Relaxed point defects in Al4P2I3Br3 (I-4)

Each is one defect in a periodic cell, named by the atoms that it adds and removes. Nearby atoms may have rearranged, and its site needn't be the most stable one. Unless it was free, the lattice is the bulk crystal's, which may come from another functional.

Te in place of one I atom (Al16Br12I11P8Te, charge +1), loosely relaxed in r2SCAN:
48
Lattice="-11.4521 0 0 0 -11.4521 0 -5.7261 -5.7261 11.1843" pbc="T T T"
Al -8.725 -11.409 0.035
Al -2.753 -0.078 0.079
Br -7.407 -10.117 1.321
I -7.27 -4.371 1.296
P -1.315 -10.079 1.376
Br -10.117 -7.155 1.351
Br -1.276 -4.306 1.372
P -10.006 -1.481 1.362
Br -4.122 -1.274 1.398
I -4.501 -7.589 1.638
Al -11.378 -11.516 2.641
Al -11.363 -5.68 2.824
Al -8.606 -2.887 2.777
Al -2.445 -8.688 2.915
Te -4.709 -9.384 3.808
I -12.978 -12.894 4.19
I -7.135 -12.902 4.184
I -9.896 -10.043 4.226
P -12.705 -7.081 4.166
Br -7.514 -7.048 4.219
Br -4.022 -4.449 4.153
P -10.059 -4.261 4.169
Al -8.802 -5.753 5.544
Al -14.129 -5.661 5.499
Al -11.446 -8.429 5.682
Al -11.388 -3.005 5.693
Br -12.914 -9.769 6.766
Br -10.086 -13.113 6.945
I -4.326 -12.939 6.976
I -7.13 -9.98 6.969
I -4.235 -7.197 7.034
P -12.857 -4.345 7.022
I -7.186 -4.198 6.98
P -10.032 -7.11 7.07
Al -11.464 -5.731 8.345
Al -14.295 -14.383 8.386
Al -8.56 -8.518 8.416
Al -5.741 -5.697 8.567
Br -9.995 -15.902 9.807
P -15.747 -15.746 9.791
I -12.823 -12.981 9.82
Br -15.859 -9.864 9.817
P -7.145 -7.132 9.821
Br -12.876 -7.03 9.827
I -10.027 -9.911 9.879
Br -7.209 -13.085 10.017
Al -5.752 -14.407 11.129
Al -17.099 -8.501 11.103

Te in place of one I atom (Al16Br12I11P8Te, atomic moments summing to 0.6 μB), relaxed in r2SCAN:
48
Lattice="-11.4521 0 0 0 -11.4521 0 -5.7261 -5.7261 11.1843" pbc="T T T"
Al -8.7 -11.432 0.038
Al -2.733 -0.048 0.092
Br -7.312 -10.173 1.291
I -4.159 -7.147 1.306
I -7.26 -4.297 1.339
P -10.072 -1.458 1.331
P -1.371 -10.019 1.395
Br -10.146 -7.173 1.392
Br -1.3 -4.306 1.371
Br -4.093 -1.306 1.372
Al -11.367 -11.423 2.668
Al -8.737 -2.883 2.749
Al -2.761 -8.587 2.786
Al -11.466 -5.74 2.861
Te -9.759 -9.903 4.12
I -12.941 -12.882 4.215
I -7.383 -12.808 4.22
I -4.238 -10.004 4.226
P -12.801 -7.17 4.168
Br -7.387 -7.015 4.226
Br -3.995 -4.399 4.208
P -10.102 -4.315 4.158
Al -8.77 -5.772 5.512
Al -14.12 -5.692 5.502
Al -11.427 -8.485 5.652
Al -11.406 -3.027 5.689
I -4.298 -12.943 6.941
I -7.299 -9.963 6.903
Br -10.131 -13.147 6.996
Br -12.736 -9.802 6.95
I -4.279 -7.252 6.986
P -10.051 -7.071 7.038
P -12.88 -4.349 7.03
I -7.185 -4.194 6.975
Al -11.46 -5.708 8.337
Al -14.321 -14.391 8.394
Al -8.645 -8.463 8.419
Al -5.728 -5.718 8.55
Br -10.02 -15.887 9.833
P -15.742 -15.779 9.802
Br -7.029 -13.07 9.833
Br -15.924 -9.864 9.783
P -7.171 -7.117 9.795
Br -12.882 -7.045 9.79
I -12.881 -13.004 9.879
I -10.03 -9.882 9.919
Al -5.777 -14.433 11.117
Al -5.699 -8.496 11.09

Te in place of one I atom (Al16Br12I11P8Te, charge -1), relaxed in r2SCAN:
48
Lattice="-11.4521 0 0 0 -11.4521 0 -5.7261 -5.7261 11.1843" pbc="T T T"
Al -8.699 -11.389 0.091
Al -2.733 -0.042 0.058
P -1.422 -9.991 1.343
Br -10.17 -7.161 1.346
I -4.083 -7.081 1.254
I -7.302 -4.323 1.289
Br -4.085 -1.323 1.325
Br -7.312 -10.185 1.388
Br -1.276 -4.259 1.388
P -10.07 -1.426 1.388
Al -11.507 -11.43 2.609
Al -2.885 -8.638 2.845
Al -8.682 -2.868 2.776
Al -11.447 -5.737 2.858
P -12.822 -7.144 4.124
P -10.078 -4.31 4.139
I -7.204 -12.912 4.209
I -9.96 -9.996 4.188
Br -7.421 -7.077 4.207
Br -4.02 -4.352 4.208
I -12.999 -12.832 4.263
Te -4.191 -10.019 4.346
Al -8.751 -5.776 5.486
Al -14.155 -5.703 5.458
Al -11.424 -3.043 5.642
Al -11.531 -8.395 5.672
I -7.192 -9.966 6.947
I -4.331 -7.278 6.89
Br -10.115 -13.194 6.955
I -4.252 -12.936 6.982
P -10.028 -7.084 7.01
P -12.889 -4.378 6.997
I -7.169 -4.213 6.975
Br -12.709 -9.712 7.073
Al -11.454 -5.72 8.302
Al -14.291 -14.42 8.4
Al -8.592 -8.492 8.391
Al -5.676 -5.746 8.54
Br -10.031 -15.891 9.798
P -15.721 -15.777 9.811
Br -6.989 -13.063 9.764
Br -15.87 -9.805 9.815
P -7.152 -7.116 9.79
Br -12.905 -7.006 9.79
I -12.821 -13.067 9.894
I -9.996 -9.878 9.906
Al -5.791 -14.444 11.083
Al -17.13 -8.46 11.112

Te in place of one I atom (Al16Br12I11P8Te, charge +3), loosely relaxed in r2SCAN:
48
Lattice="-11.4521 0 0 0 -11.4521 0 -5.7261 -5.7261 11.1843" pbc="T T T"
Al -0.093 -8.72 0.062
Al -2.708 -0.109 0.191
Br -7.276 -10.157 1.134
Te -6.426 -6.872 1.074
Br -1.295 -4.312 1.296
Br -10.142 -7.174 1.401
P -9.937 -1.533 1.377
Br -4.091 -1.342 1.456
P -1.298 -10.125 1.563
I -6.698 -4.15 1.568
Al -11.276 -11.567 2.696
Al -11.403 -5.629 2.767
Al -8.678 -2.871 2.92
I -4.724 -9.199 3.418
Al -2.286 -8.963 3.427
I -12.904 -13.072 4.106
I -7.022 -12.9 4.093
I -9.744 -10.05 4.228
P -12.69 -6.977 4.155
P -10.044 -4.331 4.204
Br -3.961 -4.416 4.256
Br -7.415 -7.082 4.404
Al -11.316 -8.34 5.507
Al -8.781 -5.774 5.636
Al -14.084 -5.646 5.6
Al -11.348 -3.017 5.737
Br -13.161 -9.842 5.801
Br -10.05 -13.081 6.941
I -4.218 -12.912 7.018
I -6.994 -9.993 7.042
I -4.223 -7.237 7.018
I -7.199 -4.178 7.041
P -10.025 -7.179 7.12
P -12.788 -4.346 7.137
Al -14.4 -14.528 8.406
Al -8.497 -8.578 8.439
Al -11.408 -5.78 8.432
Al -5.749 -5.738 8.565
I -12.964 -12.568 9.567
I -9.987 -10.006 9.832
Br -12.865 -7.145 9.805
Br -9.961 -15.937 9.889
P -15.794 -15.797 9.871
P -7.128 -7.146 9.864
Br -15.665 -9.853 9.958
Br -7.255 -13.172 10.08
Al -17.073 -8.522 11.111
Al -14.416 -5.777 11.17

Te in place of one I atom (Al16Br12I11P8Te, charge +2, atomic moments summing to 0.6 μB), loosely relaxed in r2SCAN:
48
Lattice="-11.4521 0 0 0 -11.4521 0 -5.7261 -5.7261 11.1843" pbc="T T T"
Al -8.764 -11.475 0.054
Al -2.771 -0.051 0.059
Te -4.163 -6.796 1.166
Br -7.513 -10.102 1.317
P -1.32 -10.038 1.322
Br -10.114 -7.193 1.371
I -7.335 -4.416 1.364
Br -1.218 -4.321 1.429
P -10.044 -1.489 1.422
Br -4.149 -1.141 1.466
Al -2.347 -8.287 2.502
Al -11.432 -11.494 2.67
Al -11.299 -5.693 2.886
Al -8.62 -2.873 2.857
I -4.8 -8.823 3.08
Br -4.042 -4.518 4.081
I -13.01 -12.9 4.214
I -7.119 -12.867 4.209
P -12.691 -7.096 4.189
P -10.046 -4.267 4.249
I -9.935 -10.08 4.267
Br -7.621 -7.135 4.302
Al -14.145 -5.687 5.493
Al -8.854 -5.802 5.639
Al -11.493 -8.511 5.723
Al -11.414 -3.007 5.725
Br -12.953 -9.825 6.829
I -4.287 -7.281 6.928
Br -10.118 -13.122 6.989
I -4.329 -13.031 6.96
P -12.874 -4.391 7.029
I -7.208 -4.237 6.996
I -7.2 -10.077 7.06
P -10.086 -7.196 7.15
Al -14.302 -14.457 8.391
Al -11.51 -5.781 8.381
Al -8.573 -8.583 8.494
Al -5.763 -5.78 8.531
P -15.743 -15.847 9.75
Br -10.034 -15.897 9.812
I -12.88 -12.986 9.843
Br -15.838 -9.828 9.816
Br -7.084 -13.075 9.909
P -7.164 -7.17 9.851
Br -12.909 -7.083 9.861
I -10.047 -9.973 10.096
Al -5.69 -14.447 11.065
Al -17.087 -8.51 11.137
